Relaxed structures: Cr(110) on AlF3(01−12) (rhombohedral trifluoride structure)

The metal film is strained to fit the substrate, and the learned potential PET-MAD placed it. DFT then relaxed the substrate's upper half and the film's two nearest planes, with the rest of the film rigid.

The substrate's slab alone (18 Al and 54 F atoms), relaxed in r2SCAN+rVV10:
72
Lattice="0 5.0022 0 -14.4046 0 0 0 0 28.8401" pbc="T T F"
F -11.52 2.199 5.5
F -6.719 2.199 5.5
F -1.917 2.199 5.5
F -13.115 0.629 6.813
F -8.313 0.629 6.813
F -3.512 0.629 6.813
F -13.511 3.173 6.856
F -8.71 3.173 6.856
F -3.908 3.173 6.856
Al -12.036 2.1 7.082
Al -7.235 2.1 7.082
Al -2.433 2.1 7.082
Al -14.403 4.584 7.382
Al -9.601 4.584 7.382
Al -4.8 4.584 7.382
F -10.636 0.99 7.54
F -5.834 0.99 7.54
F -1.033 0.99 7.54
F -11.048 3.596 7.564
F -6.246 3.596 7.564
F -1.445 3.596 7.564
F -12.464 2.004 8.924
F -7.662 2.004 8.924
F -2.861 2.004 8.924
F -13.858 4.514 9.027
F -9.056 4.514 9.027
F -4.255 4.514 9.027
F -11.046 0.427 10.357
F -6.245 0.427 10.357
F -1.443 0.427 10.357
F -10.561 2.929 10.357
F -5.759 2.929 10.357
F -0.957 2.929 10.357
Al -12.004 1.911 10.707
Al -7.202 1.911 10.707
Al -2.401 1.911 10.707
Al -9.603 4.412 10.707
Al -4.801 4.412 10.707
Al 0 4.412 10.707
F -13.439 0.895 11.068
F -8.637 0.895 11.068
F -3.836 0.895 11.068
F -12.961 3.383 11.068
F -8.159 3.383 11.068
F -3.357 3.383 11.068
F -11.446 1.808 12.387
F -6.645 1.808 12.387
F -1.843 1.808 12.387
F -10.06 4.318 12.489
F -5.258 4.318 12.489
F -0.457 4.318 12.489
F -13.44 2.727 13.85
F -8.639 2.727 13.85
F -3.837 2.727 13.85
F -13.029 0.33 13.872
F -8.228 0.33 13.872
F -3.426 0.33 13.872
Al -11.993 1.738 14.03
Al -7.192 1.738 14.03
Al -2.39 1.738 14.03
Al -9.627 4.222 14.332
Al -4.826 4.222 14.332
Al -0.024 4.222 14.332
F -10.708 0.689 14.602
F -5.906 0.689 14.602
F -1.105 0.689 14.602
F -11.102 3.148 14.559
F -6.3 3.148 14.559
F -1.499 3.148 14.559
F -13.912 4.125 15.913
F -9.111 4.124 15.913
F -4.309 4.124 15.913

The strained film alone (48 Cr atoms), relaxed in r2SCAN+rVV10:
48
Lattice="0 5.0022 0 -14.4046 0 0 0 0 28.8401" pbc="T T F"
Cr -7.332 0.315 18.067
Cr -0.129 0.315 18.067
Cr -9.732 1.149 18.067
Cr -2.53 1.149 18.067
Cr -12.133 1.983 18.067
Cr -4.931 1.983 18.067
Cr -7.332 2.816 18.067
Cr -0.129 2.816 18.067
Cr -9.732 3.65 18.067
Cr -2.53 3.65 18.067
Cr -12.133 4.484 18.067
Cr -4.931 4.484 18.067
Cr -10.933 0.315 20.163
Cr -3.731 0.315 20.163
Cr -13.334 1.149 20.163
Cr -6.131 1.149 20.163
Cr -8.532 1.983 20.163
Cr -1.33 1.983 20.163
Cr -10.933 2.816 20.163
Cr -3.731 2.816 20.163
Cr -13.334 3.65 20.163
Cr -6.131 3.65 20.163
Cr -8.532 4.484 20.163
Cr -1.33 4.484 20.163
Cr -7.332 0.315 22.261
Cr -0.129 0.315 22.261
Cr -9.733 1.149 22.26
Cr -2.53 1.149 22.26
Cr -12.133 1.983 22.261
Cr -4.931 1.983 22.261
Cr -7.332 2.816 22.26
Cr -0.13 2.816 22.26
Cr -9.732 3.65 22.261
Cr -2.53 3.65 22.261
Cr -12.133 4.484 22.26
Cr -4.931 4.484 22.26
Cr -10.933 0.315 24.343
Cr -3.731 0.315 24.343
Cr -13.334 1.149 24.343
Cr -6.131 1.149 24.343
Cr -8.532 1.983 24.343
Cr -1.33 1.983 24.343
Cr -10.933 2.816 24.343
Cr -3.731 2.816 24.343
Cr -13.334 3.65 24.343
Cr -6.131 3.65 24.343
Cr -8.532 4.484 24.343
Cr -1.33 4.484 24.343
